Relaxed structures: WSeTe on MoS2

In the stack, the two sheets are strained by up to about 3% to share a cell.

The stack (Mo19S38Se16Te16W16), relaxed in r2SCAN+rVV10:
105
Lattice="13.7584 0 0 6.8792 11.9151 0 0 0 24.2321" pbc="T T F"
S 11.948 0.21 6.994
S 6.518 0.836 6.995
S 1.087 1.463 6.994
S 9.414 2.091 6.995
S 3.983 2.717 6.994
S 12.31 3.344 6.994
S 6.879 3.972 6.995
S 15.207 4.599 6.993
S 9.776 5.227 6.995
S 4.344 5.853 6.995
S 12.672 6.48 6.994
S 7.241 7.107 6.995
S 15.569 7.734 6.994
S 10.138 8.361 6.993
S 18.466 8.989 6.994
S 13.035 9.616 6.994
S 7.603 10.242 6.994
S 15.93 10.87 6.993
S 10.499 11.498 6.994
Mo 0 0 8.557
Mo 8.327 0.627 8.555
Mo 2.897 1.254 8.555
Mo 11.223 1.882 8.556
Mo 5.794 2.508 8.556
Mo 14.12 3.134 8.556
Mo 8.689 3.763 8.556
Mo 3.258 4.39 8.555
Mo 11.588 5.017 8.556
Mo 6.154 5.643 8.556
Mo 14.482 6.271 8.556
Mo 9.052 6.898 8.555
Mo 17.379 7.526 8.556
Mo 11.948 8.153 8.556
Mo 6.518 8.779 8.556
Mo 14.844 9.406 8.556
Mo 9.413 10.035 8.556
Mo 17.742 10.661 8.555
Mo 12.31 11.287 8.556
S 11.946 0.213 10.118
S 6.517 0.834 10.119
S 1.089 1.462 10.117
S 9.412 2.091 10.118
S 3.984 2.72 10.112
S 12.31 3.343 10.122
S 6.879 3.972 10.12
S 15.204 4.596 10.115
S 9.78 5.227 10.115
S 4.342 5.855 10.119
S 12.672 6.482 10.119
S 7.24 7.104 10.116
S 15.571 7.734 10.12
S 10.135 8.362 10.113
S 18.468 8.99 10.119
S 13.034 9.616 10.121
S 7.602 10.241 10.12
S 15.931 10.869 10.111
S 10.501 11.499 10.121
Te 3.749 2.152 13.77
Te 7.19 2.156 13.765
Te 10.632 2.156 13.766
Te 14.066 2.158 13.767
Te 5.47 5.135 13.765
Te 8.906 5.135 13.768
Te 12.348 5.132 13.765
Te 15.791 5.137 13.769
Te 7.189 8.116 13.767
Te 10.632 8.112 13.77
Te 14.067 8.114 13.765
Te 17.507 8.112 13.765
Te 8.91 11.093 13.765
Te 12.348 11.093 13.764
Te 15.787 11.094 13.772
Te 19.229 11.089 13.767
W 0.31 0.17 15.617
W 3.749 0.169 15.619
W 7.188 0.171 15.618
W 10.63 0.17 15.618
W 2.029 3.149 15.618
W 5.47 3.149 15.618
W 8.909 3.148 15.618
W 12.348 3.149 15.619
W 3.75 6.128 15.619
W 7.189 6.128 15.618
W 10.629 6.127 15.618
W 14.068 6.128 15.617
W 5.469 9.106 15.618
W 8.909 9.107 15.618
W 12.349 9.107 15.618
W 15.788 9.106 15.618
Se 3.749 2.156 17.226
Se 7.189 2.156 17.226
Se 10.628 2.156 17.226
Se 14.068 2.156 17.226
Se 5.469 5.134 17.226
Se 8.909 5.135 17.226
Se 12.348 5.135 17.226
Se 15.788 5.135 17.226
Se 7.189 8.113 17.226
Se 10.628 8.113 17.226
Se 14.068 8.113 17.226
Se 17.507 8.113 17.226
Se 8.908 11.092 17.226
Se 12.348 11.092 17.225
Se 15.788 11.092 17.226
Se 19.227 11.092 17.226
